Relaxed structures: F-43m ZnS(110) on I4mm BaSrTi2O6(110) [perovskite (100)]

3 cells of ZnS(110) on 2 of BaSrTi2O6(110), with [001] along [1-11]; the film is strained by +4.1% and −1.8% in the plane and −1.3% along its normal. The learned potential PET-MAD placed the film on the substrate, for up to three pairs of terminations. DFT then relaxed up to 6 Å on each side of the interface, with the rest of the substrate held and the rest of the film rigid, and the same atoms of each slab alone.

The interface (10 Ba, 60 O, 30 S, 10 Sr, 20 Ti and 30 Zn atoms), relaxed in r2SCAN+rVV10:
160
Lattice="5.5915 0 0 -0.0577 11.1829 0 0 0 50.4" pbc="T T F"
Ba 2.768 2.816 6.743
Ba 2.739 8.408 6.743
O 2.719 0.034 6.754
O 5.54 2.867 6.754
O 2.69 5.625 6.754
O 5.511 8.458 6.754
Sr 0 0.008 7.028
Sr -0.028 5.6 7.028
Ti 2.793 0.007 8.651
O 4.146 1.434 8.662
O 1.347 1.451 8.679
Ti -0.013 2.805 8.651
O 1.335 4.23 8.695
O 4.117 4.235 8.676
Ti 2.765 5.598 8.651
O 1.318 7.042 8.679
O 4.118 7.025 8.662
Ti -0.042 8.396 8.651
O 1.307 9.822 8.695
O 4.088 9.827 8.676
Ba 5.572 0.024 10.708
O 2.752 0.059 10.681
Sr 2.778 2.807 10.704
O 5.513 2.838 10.681
Ba 5.543 5.615 10.708
O 2.723 5.651 10.681
Sr 2.749 8.399 10.704
O 5.485 8.43 10.681
O 1.331 1.457 12.637
O 4.134 1.45 12.632
Ti -0.013 2.795 12.637
O 1.324 4.246 12.642
O 4.112 4.253 12.637
Ti 2.768 5.59 12.637
O 1.302 7.048 12.637
O 4.105 7.042 12.632
Ti -0.042 8.386 12.637
O 1.295 9.837 12.642
O 4.084 9.844 12.637
Ti 2.739 11.182 12.637
O 2.739 0.049 14.609
Sr 5.584 0.007 14.609
Ba 2.758 2.819 14.609
O 5.528 2.852 14.609
O 2.711 5.64 14.609
Sr 5.556 5.599 14.609
Ba 2.729 8.411 14.609
O 5.499 8.443 14.609
O 1.331 1.457 16.581
O 4.134 1.45 16.586
Ti -0.013 2.795 16.581
O 1.324 4.246 16.576
O 4.112 4.253 16.581
Ti 2.768 5.59 16.581
O 1.302 7.048 16.581
O 4.105 7.042 16.586
Ti -0.042 8.386 16.581
O 1.295 9.837 16.576
O 4.084 9.844 16.581
Ti 2.739 11.182 16.581
Ba 5.568 0.024 18.553
O 2.747 0.056 18.553
Sr 2.774 2.803 18.553
O 5.521 2.845 18.553
O 2.718 5.647 18.553
Ba 5.539 5.615 18.553
Sr 2.745 8.394 18.553
O 5.492 8.436 18.553
O 4.112 1.47 20.427
O 1.318 1.472 20.517
Ti 5.529 2.743 20.469
O 4.096 4.261 20.466
Ti 2.749 5.562 20.537
O 1.308 7.106 20.541
O 4.129 7.086 20.491
Ti 5.527 8.355 20.515
O 4.081 9.853 20.53
Ti 2.72 11.148 20.54
O 1.308 4.286 20.575
O 1.291 9.874 20.617
Ba 2.724 2.79 22.444
O 5.359 2.784 22.415
O 2.842 5.729 22.444
O 2.898 0.106 22.533
Sr 5.503 5.617 22.469
Ba 2.778 8.429 22.606
O 5.418 8.408 22.628
Sr 5.428 11.116 22.587
O 1.303 4.234 24.114
O 1.176 1.485 24.186
Ti 5.524 2.813 24.243
O 4.181 4.438 24.291
O 1.34 6.935 24.27
O 1.226 9.927 24.323
Ti 2.652 5.401 24.398
Ti 2.555 0.033 24.481
Ti 0.13 8.228 24.522
O 4.059 1.858 24.805
O 3.953 10.13 24.828
O 4.257 7.206 24.962
Zn 3.473 2.601 26.617
S 2.442 4.706 26.801
Zn 3.586 6.78 26.846
S 1.894 8.332 26.81
Zn 3.479 10.01 26.824
S 2.2 0.728 26.876
S 5.009 2.751 28.443
Zn 0.81 4.639 28.483
Zn 0.714 0.841 28.621
S 4.99 6.492 28.628
S 4.9 10.147 28.619
Zn 0.768 8.348 28.761
Zn 3.618 2.76 30.386
S 2.147 4.583 30.43
S 2.174 0.903 30.457
Zn 3.553 6.425 30.465
S 2.194 8.322 30.542
Zn 3.507 10.229 30.482
Zn 0.787 0.883 32.331
S 4.966 2.74 32.33
Zn 0.768 4.61 32.331
S 4.947 6.468 32.33
Zn 0.749 8.338 32.331
S 4.928 10.195 32.33
S 2.18 0.876 34.203
Zn 3.573 2.747 34.204
S 2.161 4.604 34.203
Zn 3.554 6.474 34.204
S 2.141 8.332 34.203
Zn 3.535 10.202 34.204
Zn 0.787 0.883 36.077
S 4.966 2.74 36.076
Zn 0.768 4.61 36.077
S 4.947 6.468 36.076
Zn 0.749 8.338 36.077
S 4.928 10.195 36.076
S 2.18 0.876 37.95
S 2.161 4.604 37.95
S 2.141 8.332 37.95
Zn 3.573 2.747 37.951
Zn 3.554 6.474 37.951
Zn 3.535 10.202 37.951
Zn 0.775 0.875 39.794
S 4.949 2.734 39.84
Zn 0.756 4.603 39.794
S 4.929 6.462 39.84
Zn 0.737 8.33 39.794
S 4.91 10.189 39.84
S 2.181 0.866 41.678
S 2.162 4.593 41.678
S 2.143 8.321 41.678
Zn 3.576 2.733 41.778
Zn 3.557 6.461 41.778
Zn 3.538 10.189 41.778
Zn 0.406 0.869 43.099
Zn 0.386 4.596 43.099
Zn 0.367 8.324 43.099
S 4.891 2.728 43.673
S 4.872 6.455 43.673
S 4.853 10.183 43.673

The strained slab of F-43m ZnS(110) alone (30 S and 30 Zn atoms), relaxed in r2SCAN+rVV10:
60
Lattice="5.5915 0 0 -0.0577 11.1829 0 0 0 30.24" pbc="T T F"
S 2.104 0.882 6.586
S 2.085 4.609 6.586
S 2.066 8.337 6.586
Zn 3.193 2.752 7.157
Zn 3.174 6.479 7.158
Zn 3.155 10.207 7.157
Zn 0.794 0.884 8.483
Zn 0.774 4.612 8.483
Zn 0.755 8.34 8.483
S 4.969 2.744 8.581
S 4.95 6.471 8.582
S 4.931 10.199 8.582
S 2.166 0.879 10.423
S 2.147 4.606 10.423
S 2.128 8.334 10.423
Zn 3.566 2.747 10.465
Zn 3.546 6.475 10.465
Zn 3.527 10.203 10.465
Zn 0.793 0.882 12.311
S 4.972 2.74 12.311
Zn 0.774 4.61 12.311
S 4.953 6.467 12.311
Zn 0.755 8.338 12.311
S 4.934 10.195 12.311
S 2.186 0.876 14.184
Zn 3.579 2.746 14.185
S 2.167 4.604 14.184
Zn 3.56 6.474 14.185
S 2.147 8.331 14.184
Zn 3.541 10.202 14.185
Zn 0.793 0.882 16.058
S 4.972 2.74 16.057
Zn 0.774 4.61 16.058
S 4.953 6.467 16.057
Zn 0.755 8.338 16.058
S 4.934 10.195 16.057
S 2.186 0.876 17.931
Zn 3.579 2.746 17.932
S 2.167 4.604 17.931
Zn 3.56 6.474 17.932
S 2.147 8.331 17.931
Zn 3.541 10.202 17.932
Zn 0.781 0.875 19.774
S 4.954 2.734 19.82
Zn 0.762 4.603 19.774
S 4.935 6.461 19.82
Zn 0.743 8.33 19.774
S 4.916 10.189 19.82
S 2.187 0.865 21.659
S 2.168 4.593 21.659
S 2.148 8.32 21.659
Zn 3.582 2.733 21.759
Zn 3.563 6.461 21.759
Zn 3.543 10.188 21.759
Zn 0.411 0.868 23.08
Zn 0.392 4.596 23.08
Zn 0.373 8.323 23.08
S 4.897 2.728 23.654
S 4.878 6.455 23.654
S 4.859 10.183 23.654

The interface (10 Ba, 60 O, 30 S, 10 Sr, 20 Ti and 30 Zn atoms), relaxed in r2SCAN+rVV10:
160
Lattice="5.5915 0 0 -0.0577 11.1829 0 0 0 50.4" pbc="T T F"
O 4.052 1.434 6.526
O 1.283 1.476 6.533
O 1.266 4.208 6.521
O 4.03 4.243 6.539
O 4.023 7.026 6.526
O 1.254 7.067 6.533
O 1.237 9.8 6.521
O 4.001 9.834 6.539
Ti 2.86 0.03 6.639
Ti 0.057 2.826 6.637
Ti 2.831 5.622 6.639
Ti 0.028 8.417 6.637
Ba 5.584 0.033 8.44
Sr 2.8 2.828 8.361
Ba 5.555 5.625 8.44
Sr 2.772 8.42 8.361
O 2.732 0.042 8.498
O 5.501 2.837 8.496
O 2.703 5.633 8.498
O 5.472 8.428 8.496
Ti 2.846 0.019 10.49
O 1.296 1.448 10.481
O 4.104 1.436 10.463
Ti 0.034 2.813 10.49
O 1.292 4.233 10.479
O 4.089 4.256 10.469
Ti 2.817 5.61 10.49
O 1.267 7.039 10.481
O 4.075 7.027 10.463
Ti 0.005 8.404 10.49
O 1.263 9.825 10.479
O 4.06 9.847 10.469
O 2.739 0.049 12.435
Sr 5.584 0.007 12.435
Ba 2.758 2.819 12.435
O 5.528 2.852 12.435
O 2.711 5.64 12.435
Sr 5.556 5.599 12.435
Ba 2.729 8.411 12.435
O 5.499 8.443 12.435
O 1.331 1.457 14.407
O 4.134 1.45 14.412
Ti -0.013 2.795 14.407
O 1.324 4.246 14.402
O 4.112 4.253 14.407
Ti 2.768 5.59 14.407
O 1.302 7.048 14.407
O 4.105 7.042 14.412
Ti -0.042 8.386 14.407
O 1.295 9.837 14.402
O 4.084 9.844 14.407
Ti 2.739 11.182 14.407
Ba 5.568 0.024 16.379
O 2.747 0.056 16.379
Sr 2.774 2.803 16.379
O 5.521 2.845 16.379
O 2.718 5.647 16.379
Ba 5.539 5.615 16.379
Sr 2.745 8.394 16.379
O 5.492 8.436 16.379
O 4.134 1.45 18.346
O 4.105 7.042 18.346
O 1.331 1.457 18.351
Ti -0.013 2.795 18.351
O 1.324 4.246 18.356
O 4.112 4.253 18.351
Ti 2.768 5.59 18.351
O 1.302 7.048 18.351
Ti -0.042 8.386 18.351
O 1.295 9.837 18.356
O 4.084 9.844 18.351
Ti 2.739 11.182 18.351
Sr 5.55 0.023 20.304
O 5.511 2.786 20.303
Ba 2.743 2.859 20.295
O 2.759 5.636 20.283
Sr 5.517 5.61 20.304
Ba 2.715 8.385 20.296
O 5.484 8.492 20.301
O 2.79 0.043 20.362
Ti 2.697 0.039 22.221
O 1.327 4.237 22.217
O 1.305 7.015 22.222
O 1.356 1.393 22.306
O 4.134 4.222 22.331
Ti 2.662 5.63 22.347
O 4.113 7.041 22.329
O 1.317 9.857 22.308
O 4.104 1.419 22.435
Ti 5.502 2.853 22.368
Ti 5.475 8.405 22.369
O 4.065 9.846 22.43
Sr 2.676 2.814 24.036
Sr 2.649 8.448 24.037
O 0.112 2.873 24.19
O 2.632 5.629 24.194
O 0.077 8.388 24.191
Ba 5.477 0.039 24.345
Ba 5.479 5.629 24.297
O 2.524 0.04 24.646
Zn 2.692 0.045 26.551
S 3.941 1.979 26.913
S 3.903 9.307 26.912
S 3.913 5.643 27.121
Zn 2.813 3.76 27.617
Zn 2.796 7.515 27.619
S 1.177 0.052 28.624
Zn 5.271 1.808 28.789
Zn 5.232 9.467 28.79
S 1.028 3.743 28.963
Zn 5.29 5.638 28.957
S 1.01 7.542 28.964
Zn 2.426 0.047 30.637
S 3.896 1.881 30.715
S 3.858 9.404 30.715
Zn 2.495 3.736 30.801
S 3.839 5.642 30.79
Zn 2.476 7.539 30.801
S 1.089 0.051 32.615
Zn 5.268 1.909 32.616
S 1.07 3.779 32.615
Zn 5.249 5.636 32.616
S 1.051 7.507 32.615
Zn 5.23 9.364 32.616
Zn 2.482 0.045 34.489
S 3.876 1.915 34.488
Zn 2.463 3.772 34.489
S 3.856 5.643 34.488
Zn 2.444 7.5 34.489
S 3.837 9.37 34.488
S 1.089 0.051 36.362
Zn 5.268 1.909 36.362
S 1.07 3.779 36.362
Zn 5.249 5.636 36.362
S 1.051 7.507 36.362
Zn 5.23 9.364 36.362
Zn 2.482 0.045 38.236
S 3.876 1.915 38.235
Zn 2.463 3.772 38.236
S 3.856 5.643 38.235
Zn 2.444 7.5 38.236
S 3.837 9.37 38.235
S 1.107 0.057 40.125
Zn 5.28 1.916 40.079
S 1.088 3.785 40.125
Zn 5.261 5.644 40.079
S 1.069 7.513 40.125
Zn 5.242 9.371 40.079
S 3.874 1.926 41.963
S 3.855 5.654 41.963
S 3.836 9.381 41.963
Zn 2.479 0.058 42.063
Zn 2.46 3.786 42.063
Zn 2.441 7.513 42.063
Zn 0.058 1.923 43.384
Zn 0.039 5.651 43.384
Zn 0.02 9.378 43.384
S 1.164 0.064 43.959
S 1.145 3.791 43.959
S 1.126 7.519 43.959
